Relaxed point defects in Cu2CdSnTe2Se2 (C2)

Each is one defect in a periodic cell, named by the atoms that it adds and removes. Nearby atoms may have rearranged, and its site needn't be the most stable one. Unless it was free, the lattice is the bulk crystal's, which may come from another functional.

Cd in place of one Cu atom (Cd17Cu31Se32Sn16Te32, charge +1), relaxed in r2SCAN+rVV10:
128
Lattice="15.9454 0 -5.2922 10.5404 -12.04 5.4518 -10.5404 -12.04 -5.4518" pbc="T T T"
Cu 7.97 -15.091 -9.251
Cu 1.342 -12.07 -9.292
Cd 7.973 -9.034 -9.224
Se 6.179 -13.588 -8.636
Sn 4.031 -14.933 -8.05
Se 1.907 -13.557 -7.484
Se 8.534 -16.574 -7.442
Se 8.583 -10.683 -7.257
Cu 6.683 -12.118 -6.813
Te 4.914 -16.524 -5.961
Te -1.717 -13.521 -5.999
Te 11.519 -19.53 -5.925
Te 11.542 -13.532 -5.905
Te 4.902 -10.505 -5.945
Te 11.552 -7.503 -5.916
Cd 2.691 -12.155 -5.362
Cd -3.828 -9.193 -5.427
Cd 2.691 -6.123 -5.355
Cd 9.321 -15.157 -5.333
Cd 15.952 -12.141 -5.286
Cd 15.95 -6.124 -5.28
Cd 9.323 -3.105 -5.312
Cd 15.874 -0.159 -5.274
Cd 9.349 -9.088 -5.232
Te 0.491 -16.53 -4.785
Te -6.142 -13.524 -4.829
Te 0.492 -10.509 -4.783
Te 13.714 -22.543 -4.718
Te 7.112 -19.536 -4.747
Te 13.706 -16.511 -4.697
Te 7.111 -13.53 -4.727
Te 13.739 -10.511 -4.693
Te 7.109 -7.494 -4.723
Te 13.737 -4.49 -4.703
Cu 5.276 -21.101 -3.883
Cu -1.365 -18.075 -3.924
Cu 5.254 -15.065 -3.884
Cu -1.342 -12.079 -3.911
Cu 5.262 -9.052 -3.859
Cu -1.348 -6.044 -3.91
Cu 5.275 -3.036 -3.86
Cu 11.875 -18.082 -3.839
Cu 18.508 -15.065 -3.8
Cu 11.898 -12.071 -3.829
Cu 18.51 -9.057 -3.795
Cu 11.894 -6.047 -3.83
Se 3.503 -19.582 -3.27
Se -3.141 -16.567 -3.297
Se -3.109 -10.558 -3.278
Se 3.48 -7.543 -3.253
Se 10.105 -22.596 -3.219
Se 10.102 -16.568 -3.216
Se 3.484 -13.56 -3.25
Se 16.73 -13.56 -3.173
Se 10.12 -10.57 -3.189
Se 16.732 -7.547 -3.174
Se 10.113 -4.536 -3.214
Se 16.545 -19.432 -3.13
Sn 1.327 -20.893 -2.751
Sn 7.979 -23.969 -2.654
Sn -5.278 -17.931 -2.733
Sn 7.969 -17.932 -2.652
Sn 1.346 -14.919 -2.698
Sn -5.217 -11.963 -2.735
Sn 1.346 -8.908 -2.686
Sn 14.51 -20.973 -2.578
Sn 14.592 -14.916 -2.604
Sn 7.961 -11.91 -2.641
Sn 21.204 -11.915 -2.564
Sn 14.592 -8.898 -2.602
Sn 7.969 -5.88 -2.635
Sn 21.23 -17.88 -2.508
Se 5.85 -22.592 -2.079
Se -0.817 -19.581 -2.125
Se 5.856 -16.535 -2.084
Se -0.783 -13.566 -2.104
Se 5.827 -10.551 -2.066
Se -0.781 -7.537 -2.108
Se 5.827 -4.534 -2.065
Se 12.423 -19.571 -2.027
Se 19.062 -16.556 -1.991
Se 12.454 -13.564 -2.028
Se 19.074 -10.55 -1.992
Se 12.455 -7.54 -2.028
Cu 4.054 -18.023 -1.534
Cu -2.565 -15.075 -1.501
Cu 4.051 -12.063 -1.452
Cu -2.546 -9.058 -1.483
Cu 4.051 -6.049 -1.455
Cu 10.667 -21.106 -1.417
Cu 10.673 -15.073 -1.418
Cu 17.298 -12.063 -1.376
Cu 10.675 -9.046 -1.414
Cu 17.295 -6.046 -1.379
Cu 10.674 -3.035 -1.416
Cu 17.296 -18.032 -1.303
Te 2.144 -22.662 -0.76
Te 8.846 -19.522 -0.554
Te 2.206 -16.514 -0.597
Te 8.83 -13.513 -0.553
Te 2.206 -10.505 -0.587
Te 8.823 -7.495 -0.552
Te 2.206 -4.489 -0.594
Te 15.422 -16.508 -0.487
Te 22.067 -13.52 -0.473
Te 15.45 -10.509 -0.513
Cd -0.039 -18.094 -0.076
Cd 6.618 -9.128 0.046
Cd 6.623 -3.115 0.041
Cd 6.627 -15.141 0.053
Cd 13.247 -12.138 0.077
Cd 19.862 -9.135 0.122
Cd 13.248 -6.109 0.072
Te 4.607 -19.41 0.556
Te 4.413 -13.517 0.627
Te 4.406 -7.499 0.628
Te 11.025 -16.522 0.667
Te 17.648 -13.52 0.705
Te 11.024 -10.51 0.654
Cu 9.181 -12.063 1.529
Se 7.42 -16.567 2.161
Se 14.024 -13.577 2.177
Se 7.397 -10.56 2.15
Sn 11.884 -14.926 2.765
Se 9.739 -13.569 3.323
Cu 7.948 -9.053 3.942
Cu 7.972 -15.075 3.962
Cu 14.654 -12.11 3.962
